Relaxed structures from a DFT study of an N vacancy near the interface of Al2O3 on GaN(0001)

They can include metastable forms and reference structures, such as a clean host or a free molecule. Learned potentials proposed many of the starting structures, and made any amorphous part.

A reaction's end (Al52Ga75H5N74O79, charge +2), relaxed in r2SCAN:
285
Lattice="11.4785 0 0 -0.4415 11.47 0 -0.3313 -0.3754 23.6772" pbc="T T T"
N 7.85 5.501 0.04
N 0.789 10.089 0.038
N 8.73 2.46 0.112
N 2.519 4.007 0.077
N 10.944 4.789 0.126
N 6.529 0.173 0.228
N 0.329 1.689 0.191
N 4.742 6.266 0.171
N 6.956 8.556 0.153
N 3.898 9.366 0.188
N 1.677 7.065 0.255
N 10.036 7.837 0.295
N 9.149 10.891 0.283
Ga 5.152 1.485 0.66
Ga 2.154 2.194 0.681
Ga 10.465 3.01 0.75
Ga 7.342 3.742 0.655
Ga 4.306 4.47 0.736
Ga 2.539 10.627 0.734
Ga 8.289 0.729 0.832
Ga 1.219 5.245 0.779
Ga 9.562 6.011 0.784
Ga 6.547 6.754 0.763
Ga 3.478 7.577 0.805
Ga 0.333 8.362 0.821
Ga 5.661 9.829 0.816
Ga 10.96 11.335 0.783
Ga 8.675 9.088 0.876
N 5.177 1.443 2.664
N 2.106 2.2 2.669
N 10.491 2.972 2.725
N 7.381 3.737 2.669
N 4.299 4.494 2.714
N 1.223 5.268 2.745
N 9.599 6.025 2.747
N 6.522 6.791 2.732
N 2.534 10.623 2.71
N 10.948 11.374 2.736
N 8.277 0.687 2.768
N 3.433 7.566 2.754
N 0.346 8.335 2.768
N 8.716 9.095 2.807
N 5.64 9.855 2.76
Ga 3.428 0.933 3.328
Ga 0.351 1.69 3.327
Ga 8.696 2.481 3.319
Ga 5.629 3.216 3.316
Ga 2.548 3.97 3.32
Ga 10.925 4.763 3.325
Ga 7.829 5.505 3.343
Ga 4.758 6.277 3.344
Ga 6.497 0.183 3.352
Ga 1.671 7.059 3.356
Ga 10.049 7.811 3.375
Ga 6.949 8.572 3.393
Ga 3.864 9.361 3.36
Ga 0.791 10.116 3.392
Ga 9.173 10.885 3.381
N 6.507 0.177 5.312
N 3.414 0.935 5.304
N 0.332 1.695 5.314
N 8.693 2.461 5.3
N 5.629 3.226 5.292
N 2.534 3.973 5.324
N 10.926 4.756 5.329
N 7.847 5.519 5.308
N 4.753 6.289 5.31
N 1.659 7.048 5.341
N 10.059 7.81 5.336
N 6.962 8.588 5.343
N 3.857 9.352 5.323
N 0.778 10.106 5.349
N 9.183 10.882 5.341
Ga 10.444 2.955 5.799
Ga 1.223 5.264 5.816
Ga 8.275 0.662 5.936
Ga 5.182 1.445 5.935
Ga 7.385 3.749 5.927
Ga 4.316 4.505 5.914
Ga 6.527 6.799 5.939
Ga 3.438 7.567 5.945
Ga 5.628 9.864 5.948
Ga 11.383 -0.09 5.987
Ga 2.099 2.183 5.959
Ga 9.596 6.042 5.955
Ga 0.331 8.326 5.98
Ga 8.737 9.093 5.962
Ga 2.541 10.624 5.968
H 0.136 3.096 7.495
N 8.317 0.672 7.896
N 5.182 1.453 7.888
N 2.069 2.213 7.945
N 10.679 3.026 7.919
N 7.441 3.744 7.885
N 4.301 4.514 7.866
N 9.622 6.038 7.913
N 6.548 6.808 7.889
N 3.413 7.553 7.899
N 0.352 8.283 7.938
N 8.764 9.092 7.917
N 5.632 9.876 7.899
N 2.532 10.631 7.923
N -0.068 -0.122 7.956
Ga 6.514 0.192 8.549
Ga 8.679 2.427 8.54
Ga 5.643 3.23 8.502
Ga 4.779 6.303 8.495
Ga 6.978 8.614 8.518
Ga 3.865 9.363 8.544
Ga 3.445 0.924 8.59
Ga 2.605 3.96 8.584
Ga 7.848 5.537 8.569
Ga 1.679 7.05 8.599
Ga 10.059 7.811 8.6
Ga 0.81 10.053 8.63
Ga 9.195 10.863 8.59
Ga 10.924 4.869 8.659
Ga 0.418 1.531 8.765
N 8.785 2.469 10.439
N 5.654 3.259 10.416
N 4.796 6.322 10.41
N 6.997 8.669 10.444
N 6.513 0.253 10.49
N 3.414 0.927 10.536
N 2.615 3.975 10.516
N 7.834 5.54 10.52
N 10.079 7.757 10.544
N 3.864 9.378 10.476
N 9.231 10.885 10.53
N 10.899 4.758 10.583
N 1.711 7.025 10.56
N 0.812 10.011 10.586
N 0.368 1.619 10.687
Ga 1.253 5.223 11.047
Ga 7.414 3.728 11.051
Ga 4.411 4.563 11.083
Ga 6.524 6.877 11.084
Ga 3.513 7.593 11.095
Ga 8.774 9.11 11.112
Ga 5.645 9.927 11.069
Ga 8.301 0.674 11.172
Ga 5.175 1.52 11.164
Ga 10.498 2.931 11.174
Ga 2.551 10.608 11.223
Ga 2.161 2.204 11.257
Ga 9.536 6.043 11.315
Ga 0.343 8.235 11.28
Ga -0.507 11.241 11.347
H 8.353 0.678 12.702
O 6.6 7.398 12.838
O 4.814 1.935 12.92
O 7.335 3.361 12.855
O 4.793 4.781 12.914
O 1.118 5.039 12.857
O 3.897 7.513 12.887
O 9.086 8.964 12.93
O 5.34 10.013 12.875
O 1.848 2.473 13.064
O 10.4 3.019 13.081
O 9.043 6.134 13.145
O -0.239 10.701 13.117
O 2.559 10.839 13.09
O 0.237 7.846 13.164
Al 5.61 3.3 13.749
Al 8.151 7.68 13.69
Al 0.508 3.613 13.824
Al 5.309 8.4 13.82
Al 8.722 2.905 13.905
Al 4.05 6.073 13.922
Al 4.169 10.914 13.947
Al 0.856 6.389 13.971
Al 10.575 9.198 14.108
Al 1.143 11.132 14.339
Al 2.834 2.402 14.563
O 8.665 1.324 14.747
O -0.273 5.225 14.835
O 2.456 6.197 14.762
Al 9.353 5.74 14.936
O 6.973 8.636 14.858
O 5.543 0.49 15.01
O 4.132 3.588 14.99
O 4.261 9.437 14.973
O 5.099 6.871 15.06
O 9.656 7.633 15.103
O 3.057 0.732 15.211
O 0.43 0.781 15.201
O 6.679 2.982 15.207
O 8.987 4.024 15.19
O 0.712 9.605 15.238
O 9.445 10.253 15.232
Al 10.154 0.509 15.39
O 1.364 3.148 15.374
Al 7.036 1.177 15.597
O 7.541 5.955 15.65
Al 7.961 9.654 15.959
Al 6.51 7.329 16.139
Al 7.462 4.233 16.289
Al 4.512 0.849 16.506
Al 2.448 6.513 16.507
Al -0.133 5.1 16.649
O 7.254 11.108 16.57
Al 0.624 1.996 16.661
Al 4.337 3.968 16.726
Al 4.086 9.178 16.667
O 10.323 1.485 16.842
O 0.75 6.573 16.834
O 2.615 8.229 16.849
Al 0.975 9.057 16.896
O 9.745 5.835 16.96
Al 9.617 7.619 17.04
O 7.968 8.277 17.088
O 6.153 1.464 17.206
O 3.802 2.371 17.269
O 5.916 4.533 17.354
O 3.212 5.212 17.412
O 5.335 8.066 17.354
O 10.757 8.914 17.442
O 0.034 3.595 17.522
O 3.987 10.769 17.467
O 8.498 3.838 17.774
Al 9.531 2.466 18.043
Al 7.133 0.381 18.09
O 1.516 1.41 18.135
O 1.549 9.849 18.473
Al 9.054 5.371 18.706
O 8.483 1.195 18.772
Al 3.273 2.317 18.957
O 9.688 7.222 19.006
Al 5.068 7.684 19.067
Al 10.27 9.326 19.12
Al 1.532 -0.024 19.207
Al 5.881 4.642 19.186
O 5.902 10.805 19.262
O -0.633 11.039 19.306
Al 0.304 3.481 19.393
O 2.131 3.683 19.374
Al 2.918 5.327 19.378
O 4.639 6.016 19.417
O 1.656 6.647 19.442
O 3.743 8.819 19.437
O 8.679 10.133 19.37
Al 4.09 10.659 19.37
O 10.553 2.213 19.501
O 10.694 4.967 19.471
O 3.39 0.605 19.607
Al 9.859 0.513 19.688
O 4.797 3.274 19.659
O 7.521 5.213 19.705
Al 1.937 8.45 19.653
Al -0.208 6.677 19.831
O 6.495 8.1 19.942
Al 7.108 9.694 19.871
O 0.103 8.512 20.086
O 1.575 -0.282 21.141
O 6.719 2.083 21.347
O 0.523 3.622 21.321
O 3.03 5.151 21.307
O 3.975 10.626 21.334
O 9.322 0.639 21.421
Al 5.227 2.941 21.533
O 5.793 4.77 21.536
O 2.031 8.643 21.476
O 3.401 2.29 21.559
O 8.948 3.861 21.585
Al 7.588 5.135 21.638
O 10.781 6.327 21.572
O 7.232 9.763 21.643
Al 3.16 0.46 21.669
O 8.014 6.921 21.731
O 4.825 7.643 21.75
O 10.02 9.268 21.75
Al 0.469 9.591 21.761
Al 8.336 2.136 21.892
Al 2.228 3.647 21.851
Al 10.595 4.525 21.907
Al 6.624 8.072 21.884
Al 4.47 5.899 21.98
Al 3.658 9.004 22.004
Al 9.619 7.533 22.142
Al 8.757 10.482 22.137
H -0.026 1.294 22.846
H 6.229 -0.233 22.883
H 1.343 6.719 22.911
N 3.085 0.512 23.653
N 5.251 2.866 23.653

A reaction's end (Al52Ga75H5N74O79, charge +2), relaxed in r2SCAN:
285
Lattice="11.4785 0 0 -0.4415 11.47 0 -0.3313 -0.3754 23.6772" pbc="T T T"
N 7.86 5.5 0.044
N 0.796 10.093 0.041
N 8.74 2.463 0.113
N 2.528 4.009 0.072
N 10.952 4.79 0.125
N 6.54 0.177 0.231
N 0.336 1.695 0.187
N 4.752 6.267 0.17
N 6.963 8.557 0.153
N 3.908 9.369 0.183
N 1.685 7.067 0.258
N 10.043 7.837 0.3
N 9.154 10.896 0.284
Ga 5.161 1.488 0.66
Ga 2.161 2.197 0.68
Ga 7.354 3.741 0.665
Ga 4.316 4.47 0.734
Ga 2.551 10.632 0.727
Ga 8.299 0.738 0.843
Ga 10.473 3.013 0.757
Ga 1.226 5.243 0.779
Ga 9.572 6.007 0.79
Ga 6.558 6.754 0.764
Ga 3.49 7.579 0.799
Ga 0.341 8.365 0.821
Ga 5.671 9.834 0.814
Ga 10.964 11.345 0.781
Ga 8.681 9.093 0.875
N 5.188 1.447 2.663
N 2.113 2.204 2.667
N 10.503 2.979 2.723
N 7.4 3.734 2.679
N 4.314 4.495 2.711
N 1.231 5.265 2.745
N 6.536 6.793 2.734
N 3.449 7.57 2.748
N 2.55 10.63 2.703
N 10.951 11.387 2.733
N 8.289 0.699 2.778
N 9.613 6.02 2.756
N 0.356 8.34 2.774
N 8.723 9.1 2.806
N 5.652 9.861 2.76
Ga 3.439 0.943 3.326
Ga 0.354 1.706 3.344
Ga 5.646 3.217 3.32
Ga 2.562 3.971 3.318
Ga 7.838 5.501 3.349
Ga 4.771 6.276 3.341
Ga 1.69 7.053 3.335
Ga 6.51 0.191 3.356
Ga 8.726 2.489 3.361
Ga 10.937 4.753 3.353
Ga 10.049 7.81 3.361
Ga 6.956 8.575 3.394
Ga 3.876 9.365 3.354
Ga 0.802 10.138 3.359
Ga 9.177 10.892 3.384
N 6.518 0.185 5.315
N 3.424 0.945 5.301
N 0.346 1.702 5.317
N 8.745 2.475 5.33
N 5.647 3.227 5.293
N 2.554 3.979 5.314
N 7.855 5.518 5.316
N 4.767 6.291 5.307
N 1.681 7.053 5.323
N 10.068 7.815 5.335
N 6.969 8.591 5.347
N 3.867 9.358 5.319
N 0.793 10.142 5.324
N 9.184 10.884 5.344
N 10.947 4.758 5.356
Ga 1.246 5.261 5.82
Ga 0.363 8.369 5.828
Ga 5.189 1.45 5.937
Ga 7.407 3.737 5.946
Ga 4.334 4.504 5.915
Ga 9.6 6.034 5.95
Ga 6.537 6.8 5.941
Ga 3.457 7.57 5.938
Ga 5.637 9.875 5.949
Ga 11.379 -0.072 5.972
Ga 8.285 0.684 5.954
Ga 2.101 2.196 5.964
Ga 10.506 2.96 5.971
Ga 8.741 9.1 5.964
Ga 2.558 10.639 5.952
H -0.047 7.223 7.517
N -0.086 -0.117 7.94
N 8.286 0.668 7.913
N 5.16 1.443 7.889
N 2.077 2.224 7.932
N 10.522 2.956 7.943
N 7.406 3.735 7.903
N 4.303 4.514 7.864
N 9.623 6.032 7.925
N 6.554 6.814 7.892
N 3.438 7.553 7.893
N 0.331 8.109 7.887
N 8.744 9.1 7.926
N 5.612 9.881 7.901
N 2.507 10.609 7.91
Ga 5.624 3.219 8.51
Ga 2.576 3.99 8.55
Ga 4.795 6.291 8.495
Ga 6.947 8.625 8.528
Ga 3.856 9.358 8.546
Ga 6.499 0.2 8.56
Ga 3.418 0.936 8.583
Ga 0.341 1.665 8.642
Ga 8.716 2.44 8.553
Ga 7.819 5.513 8.572
Ga 1.782 6.931 8.629
Ga 0.794 10.153 8.641
Ga 9.171 10.885 8.596
Ga 10.808 4.713 8.654
Ga 9.915 7.802 8.697
N 5.62 3.244 10.43
N 4.782 6.314 10.411
N 6.473 0.249 10.503
N 3.384 0.908 10.527
N 8.736 2.445 10.482
N 2.592 3.968 10.495
N 7.811 5.527 10.527
N 6.973 8.667 10.455
N 3.841 9.364 10.474
N 9.204 10.879 10.534
N 0.335 1.614 10.622
N 10.869 4.731 10.58
N 1.701 7.003 10.57
N 10.042 7.749 10.589
N 0.782 9.981 10.555
Ga 1.223 5.193 11.04
Ga 7.382 3.708 11.059
Ga 4.38 4.553 11.081
Ga 6.506 6.868 11.095
Ga 3.504 7.583 11.107
Ga 8.736 9.124 11.149
Ga 5.616 9.927 11.081
Ga 8.26 0.666 11.194
Ga 5.13 1.513 11.18
Ga 2.113 2.192 11.203
Ga 10.465 2.895 11.18
Ga 2.532 10.593 11.214
Ga 9.512 6.01 11.332
Ga 0.328 8.212 11.278
Ga -0.529 11.251 11.318
H 8.298 0.592 12.724
O 6.585 7.395 12.847
O 4.745 1.949 12.945
O 7.31 3.349 12.869
O 4.784 4.782 12.909
O 1.102 5.02 12.852
O 3.888 7.514 12.895
O 5.306 10.018 12.883
O 1.831 2.444 13.02
O 9.065 8.955 12.951
O 10.393 3.001 13.091
O -0.248 10.683 13.088
O 2.534 10.808 13.073
O 9.031 6.12 13.157
O 0.225 7.826 13.152
Al 8.134 7.664 13.707
Al 5.603 3.303 13.756
Al 0.518 3.579 13.814
Al 5.293 8.412 13.83
Al 8.713 2.905 13.911
Al 4.05 6.071 13.922
Al 0.851 6.371 13.965
Al 4.13 10.929 13.97
Al 10.562 9.186 14.109
Al 1.129 11.102 14.32
Al 2.88 2.369 14.481
O 8.669 1.324 14.748
O -0.268 5.217 14.847
O 2.451 6.186 14.753
Al 9.357 5.735 14.948
O 6.96 8.637 14.865
O 5.561 0.487 15.008
O 4.136 3.585 14.984
O 4.247 9.443 14.984
O 5.086 6.871 15.071
O 9.648 7.629 15.107
O 3.094 0.697 15.165
O 0.443 0.755 15.2
O 6.677 2.979 15.214
O 8.976 4.026 15.192
O 0.698 9.573 15.222
O 9.444 10.255 15.23
O 1.404 3.11 15.335
Al 10.163 0.512 15.389
Al 7.046 1.175 15.6
O 7.537 5.961 15.656
Al 7.96 9.655 15.955
Al 6.501 7.331 16.145
Al 7.455 4.234 16.29
Al 4.529 0.849 16.506
Al 2.459 6.519 16.494
Al 0.654 2.006 16.642
O 7.262 11.108 16.574
Al 4.327 3.963 16.717
Al -0.119 5.131 16.657
Al 4.088 9.185 16.678
O 10.341 1.521 16.82
O 0.75 6.627 16.81
O 2.629 8.228 16.849
Al 0.964 9.006 16.882
O 9.749 5.838 16.962
Al 9.605 7.621 17.047
O 7.961 8.282 17.091
O 6.163 1.463 17.211
O 3.809 2.363 17.265
O 5.908 4.532 17.351
O 3.201 5.21 17.406
O 5.336 8.071 17.362
O 10.744 8.918 17.439
O 0.097 3.622 17.505
O 3.995 10.775 17.475
O 8.5 3.84 17.773
Al 9.525 2.462 18.034
Al 7.139 0.377 18.092
O 1.528 1.407 18.125
O 1.543 9.833 18.459
Al 9.056 5.369 18.707
O 8.495 1.188 18.765
Al 3.284 2.313 18.955
O 9.684 7.218 19.007
Al 5.07 7.685 19.073
Al 10.278 9.336 19.116
Al 1.543 -0.03 19.19
Al 5.883 4.639 19.182
O 5.912 10.802 19.266
O -0.625 11.046 19.299
Al 0.317 3.486 19.379
O 2.146 3.679 19.381
Al 2.92 5.329 19.376
O 4.64 6.014 19.411
O 1.653 6.646 19.434
O 3.746 8.821 19.441
O 8.689 10.135 19.377
Al 4.101 10.66 19.376
O 10.561 2.222 19.481
O 10.703 4.969 19.457
O 3.394 0.602 19.606
Al 1.938 8.451 19.649
Al 9.871 0.521 19.688
O 4.808 3.268 19.658
O 7.522 5.212 19.704
Al -0.21 6.679 19.832
O 6.501 8.098 19.944
Al 7.118 9.691 19.872
O 0.102 8.512 20.086
O 1.582 -0.287 21.135
O 6.729 2.081 21.346
O 0.528 3.623 21.314
O 3.034 5.157 21.306
O 3.982 10.627 21.334
O 9.334 0.644 21.42
Al 5.236 2.939 21.534
O 5.798 4.769 21.536
O 2.034 8.64 21.474
O 3.41 2.29 21.558
O 8.955 3.862 21.582
Al 7.594 5.134 21.638
O 10.782 6.325 21.571
O 7.24 9.763 21.644
Al 3.164 0.461 21.666
O 8.019 6.92 21.733
O 4.831 7.642 21.747
Al 2.234 3.647 21.843
O 10.027 9.268 21.757
Al 0.474 9.592 21.762
Al 8.344 2.138 21.896
Al 10.602 4.522 21.909
Al 6.631 8.072 21.885
Al 4.476 5.898 21.98
Al 3.663 9.003 21.998
Al 9.624 7.533 22.146
Al 8.764 10.486 22.137
H -0.02 1.302 22.842
H 6.245 -0.228 22.886
H 1.35 6.721 22.914
N 3.093 0.516 23.65
N 5.264 2.867 23.654

A reaction's end (Al52Ga75H5N74O79, charge +2), relaxed in r2SCAN:
285
Lattice="11.4785 0 0 -0.4415 11.47 0 -0.3313 -0.3754 23.6772" pbc="T T T"
N 7.853 5.496 0.047
N 0.791 10.086 0.038
N 8.734 2.455 0.106
N 2.523 4.003 0.076
N 10.947 4.785 0.125
N 6.535 0.171 0.23
N 0.333 1.683 0.184
N 4.743 6.264 0.169
N 6.958 8.555 0.152
N 3.901 9.364 0.188
N 1.68 7.061 0.254
N 10.038 7.831 0.299
N 9.151 10.889 0.284
Ga 5.155 1.481 0.661
Ga 2.156 2.189 0.681
Ga 10.47 3.001 0.745
Ga 7.347 3.732 0.656
Ga 4.311 4.465 0.734
Ga 2.542 10.625 0.733
Ga 8.294 0.73 0.84
Ga 1.223 5.24 0.779
Ga 9.568 6.003 0.788
Ga 6.547 6.753 0.757
Ga 3.48 7.574 0.804
Ga 0.338 8.359 0.819
Ga 5.664 9.828 0.816
Ga 10.962 11.334 0.786
Ga 8.676 9.087 0.874
N 5.18 1.438 2.663
N 2.108 2.195 2.667
N 10.499 2.959 2.71
N 7.39 3.718 2.67
N 4.308 4.489 2.711
N 1.228 5.261 2.744
N 6.519 6.791 2.727
N 2.536 10.619 2.709
N 10.95 11.37 2.738
N 8.284 0.689 2.776
N 9.604 6.012 2.761
N 3.432 7.563 2.755
N 0.35 8.33 2.767
N 8.717 9.092 2.806
N 5.644 9.855 2.761
Ga 3.431 0.931 3.329
Ga 0.352 1.689 3.343
Ga 5.636 3.207 3.316
Ga 2.555 3.962 3.316
Ga 10.937 4.732 3.325
Ga 7.814 5.49 3.314
Ga 4.756 6.273 3.341
Ga 6.504 0.184 3.356
Ga 8.722 2.478 3.353
Ga 1.671 7.052 3.357
Ga 10.053 7.812 3.359
Ga 6.95 8.571 3.39
Ga 3.867 9.359 3.359
Ga 0.794 10.114 3.389
Ga 9.175 10.885 3.386
N 6.516 0.18 5.314
N 3.419 0.932 5.301
N 0.347 1.684 5.313
N 8.742 2.467 5.324
N 5.636 3.219 5.292
N 2.545 3.969 5.313
N 10.937 4.73 5.326
N 7.809 5.501 5.289
N 4.749 6.289 5.309
N 1.656 7.041 5.347
N 10.053 7.796 5.334
N 6.964 8.587 5.344
N 3.861 9.351 5.322
N 0.78 10.097 5.346
N 9.183 10.875 5.345
Ga 1.231 5.246 5.813
Ga 9.56 5.997 5.794
Ga 5.182 1.441 5.937
Ga 7.398 3.719 5.93
Ga 4.321 4.5 5.913
Ga 6.517 6.804 5.926
Ga 3.435 7.569 5.942
Ga 5.63 9.871 5.948
Ga 11.386 -0.093 5.986
Ga 8.285 0.675 5.951
Ga 2.1 2.183 5.966
Ga 10.508 2.936 5.967
Ga 0.332 8.328 5.971
Ga 8.737 9.092 5.963
Ga 2.544 10.626 5.965
H 10.653 6.452 7.491
N -0.07 -0.112 7.949
N 8.295 0.681 7.91
N 5.18 1.46 7.888
N 2.091 2.216 7.932
N 10.542 2.934 7.937
N 7.439 3.763 7.889
N 4.297 4.523 7.863
N 9.789 6.034 7.869
N 6.563 6.824 7.881
N 3.416 7.562 7.898
N 0.335 8.278 7.946
N 8.756 9.108 7.924
N 5.627 9.883 7.9
N 2.533 10.635 7.919
Ga 5.634 3.234 8.502
Ga 4.772 6.305 8.492
Ga 6.97 8.637 8.527
Ga 3.865 9.376 8.545
Ga 6.512 0.207 8.555
Ga 3.434 0.938 8.588
Ga 0.363 1.64 8.646
Ga 8.742 2.45 8.551
Ga 2.575 3.975 8.558
Ga 7.775 5.522 8.575
Ga 1.694 7.08 8.622
Ga 0.807 10.09 8.624
Ga 9.189 10.904 8.591
Ga 10.981 4.646 8.657
Ga 10.046 7.931 8.702
N 5.649 3.267 10.418
N 4.803 6.327 10.406
N 6.493 0.256 10.497
N 3.408 0.931 10.534
N 8.756 2.458 10.477
N 2.611 3.983 10.501
N 7.852 5.548 10.497
N 6.994 8.678 10.452
N 3.857 9.379 10.476
N 9.223 10.893 10.533
N 0.357 1.629 10.63
N 10.899 4.735 10.58
N 1.707 7.028 10.57
N 10.073 7.772 10.592
N 0.81 10.015 10.579
Ga 1.249 5.218 11.045
Ga 7.409 3.721 11.055
Ga 4.4 4.565 11.078
Ga 6.527 6.885 11.085
Ga 3.517 7.595 11.1
Ga 8.756 9.137 11.148
Ga 5.633 9.935 11.073
Ga 8.279 0.676 11.188
Ga 5.158 1.528 11.17
Ga 2.134 2.207 11.221
Ga 10.485 2.903 11.182
Ga 2.548 10.617 11.219
Ga 9.553 6.029 11.312
Ga 0.356 8.253 11.304
Ga -0.503 11.266 11.319
H 8.309 0.622 12.718
O 6.608 7.388 12.84
O 4.797 1.957 12.928
O 7.328 3.386 12.866
O 4.788 4.79 12.906
O 1.11 5.042 12.856
O 3.899 7.51 12.889
O 5.338 10.004 12.88
O 1.842 2.471 13.041
O 9.079 8.969 12.95
O 10.397 3.01 13.09
O 9.051 6.127 13.138
O -0.239 10.704 13.099
O 2.56 10.833 13.087
O 0.238 7.85 13.174
Al 5.609 3.316 13.75
Al 8.156 7.671 13.701
Al 0.51 3.604 13.817
Al 5.311 8.393 13.825
Al 8.718 2.908 13.907
Al 4.046 6.07 13.925
Al 0.852 6.386 13.976
Al 4.164 10.903 13.952
Al 10.576 9.21 14.11
Al 1.14 11.139 14.327
Al 2.85 2.403 14.529
O 8.66 1.326 14.746
O -0.274 5.222 14.838
O 2.452 6.199 14.764
Al 9.356 5.734 14.938
O 6.971 8.631 14.861
O 5.541 0.487 15.005
O 4.131 3.605 14.986
O 4.26 9.429 14.978
O 5.099 6.866 15.061
O 9.653 7.627 15.103
O 3.057 0.736 15.2
O 0.427 0.784 15.19
O 6.674 2.982 15.209
O 8.985 4.021 15.195
O 0.708 9.614 15.234
O 9.446 10.255 15.236
Al 10.152 0.513 15.386
O 1.376 3.143 15.36
Al 7.032 1.175 15.594
O 7.541 5.954 15.643
Al 7.96 9.652 15.958
Al 6.509 7.325 16.141
Al 7.461 4.231 16.29
Al 4.509 0.85 16.501
Al 2.443 6.514 16.51
Al 0.632 1.997 16.649
O 7.251 11.105 16.567
Al 4.335 3.972 16.723
Al -0.135 5.099 16.65
Al 4.084 9.176 16.672
O 10.327 1.487 16.838
O 0.746 6.572 16.837
O 2.61 8.231 16.849
Al 0.974 9.066 16.893
O 9.742 5.832 16.961
Al 9.617 7.616 17.041
O 7.968 8.275 17.088
O 6.151 1.46 17.203
O 3.805 2.374 17.265
O 5.916 4.537 17.354
O 3.212 5.215 17.414
O 5.333 8.062 17.355
O 10.757 8.913 17.439
O 0.043 3.593 17.517
O 3.984 10.77 17.465
O 8.497 3.835 17.776
Al 9.531 2.463 18.039
Al 7.132 0.379 18.087
O 1.519 1.407 18.128
O 1.549 9.85 18.472
Al 9.055 5.368 18.706
O 8.485 1.19 18.767
Al 3.277 2.317 18.953
O 9.689 7.221 19.006
Al 5.069 7.682 19.07
Al 10.271 9.325 19.118
Al 1.533 -0.022 19.205
Al 5.883 4.64 19.186
O 5.902 10.802 19.259
O -0.631 11.038 19.304
Al 0.307 3.478 19.39
O 2.133 3.68 19.373
Al 2.919 5.326 19.378
O 4.64 6.014 19.421
O 1.657 6.646 19.442
O 3.744 8.818 19.433
O 8.681 10.13 19.368
Al 4.09 10.659 19.369
O 10.554 2.211 19.497
O 10.697 4.965 19.466
O 3.391 0.606 19.606
Al 9.86 0.511 19.685
O 4.8 3.273 19.658
O 7.522 5.212 19.705
Al 1.938 8.45 19.651
Al -0.206 6.675 19.83
O 6.497 8.099 19.942
Al 7.109 9.694 19.87
O 0.104 8.512 20.085
O 1.576 -0.283 21.14
O 6.722 2.081 21.342
O 0.525 3.619 21.319
O 3.03 5.149 21.307
O 3.976 10.625 21.332
O 9.324 0.636 21.418
Al 5.229 2.938 21.533
O 5.795 4.767 21.538
O 2.033 8.643 21.475
O 3.404 2.288 21.559
O 8.95 3.859 21.584
Al 7.59 5.131 21.638
O 10.781 6.324 21.571
O 7.234 9.762 21.642
Al 3.162 0.459 21.668
O 8.014 6.918 21.734
O 4.826 7.642 21.748
O 10.021 9.264 21.753
Al 0.47 9.59 21.76
Al 8.339 2.132 21.889
Al 2.23 3.643 21.85
Al 10.598 4.521 21.907
Al 6.626 8.071 21.882
Al 4.471 5.897 21.977
Al 3.66 9.003 22.003
Al 9.62 7.529 22.145
Al 8.759 10.481 22.138
H -0.018 1.283 22.839
H 6.239 -0.234 22.886
H 1.347 6.715 22.91
N 3.088 0.508 23.651
N 5.256 2.861 23.652
